Relaxed point defects in LaMnO3 (Pnma)

Each is one defect in a periodic cell, named by the atoms that it adds and removes. Nearby atoms may have rearranged, and its site needn't be the most stable one. Unless it was free, the lattice is the bulk crystal's, which may come from another functional.

One O vacancy (La16Mn16O47, net moment 66 μB), relaxed in r2SCAN:
79
Lattice="11.0681 0 0 -5.5341 7.8384 5.5397 0 15.6769 22.1589" pbc="T T T"
O 0.056 1.888 2.398
O 5.454 2.007 2.363
La 2.953 2.082 2.748
O 7.102 3.599 3.98
O 1.556 3.674 3.975
O 4.342 3.634 4.315
O 9.839 3.642 4.283
O -2.705 5.885 5.146
O 2.822 5.928 5.133
Mn 2.758 3.936 5.532
Mn 8.294 3.923 5.515
La -0.142 5.915 5.541
La 5.363 5.892 5.575
O 1.223 7.547 6.728
O 6.775 7.526 6.861
O -1.536 7.545 7.034
O 3.944 7.496 7.115
La 8.21 5.819 8.218
La 2.562 5.876 8.264
Mn 5.532 7.827 8.291
Mn -0.028 7.86 8.293
La 2.947 9.788 8.335
O 1.547 8.159 9.538
O -1.394 8.225 9.795
O 4.484 8.174 9.874
La 0.175 9.805 11.018
Mn 2.779 7.846 11.075
Mn 8.292 7.857 11.106
La 5.592 9.908 11.156
O 8.111 9.753 11.42
O 2.735 9.803 11.462
O -4.342 12.079 12.323
O 1.213 12.055 12.282
O 4.003 12.015 12.581
O -1.554 12.07 12.633
O -0.082 9.759 13.415
O 5.464 9.837 13.519
Mn 0.006 11.773 13.847
Mn 5.53 11.779 13.869
O 5.552 13.717 14.257
O 0.196 13.815 14.316
O 1.552 11.438 15.061
O 7.095 11.473 15.071
O 4.316 11.492 15.385
O 9.857 11.481 15.397
O -2.7 13.739 16.216
O 2.791 13.818 16.16
Mn 2.753 11.773 16.61
Mn 8.3 11.778 16.604
La -0.172 13.715 16.671
La 5.361 13.719 16.67
O 1.2 15.407 17.745
O 6.706 15.39 17.859
O -1.569 15.403 18.179
O 3.977 15.356 18.195
La 2.62 13.708 19.369
La 8.122 13.75 19.354
Mn -0.001 15.679 19.396
Mn 5.532 15.698 19.377
La -2.619 17.63 19.429
La 2.928 17.645 19.418
O 1.556 15.985 20.625
O 7.073 15.983 20.595
O 4.346 16.006 20.891
O -1.233 15.979 20.987
La 5.696 17.646 22.116
La 0.164 17.657 22.11
Mn 2.775 15.688 22.154
Mn 8.294 15.684 22.159
O 2.708 17.653 22.537
O 8.241 17.597 22.564
O -4.328 19.904 23.389
O 1.209 19.905 23.36
O -1.546 19.887 23.69
O 3.944 19.879 23.732
Mn 0.01 19.604 24.92
Mn 5.547 19.609 24.929
O 5.62 21.537 25.323
O 0.058 21.617 25.311
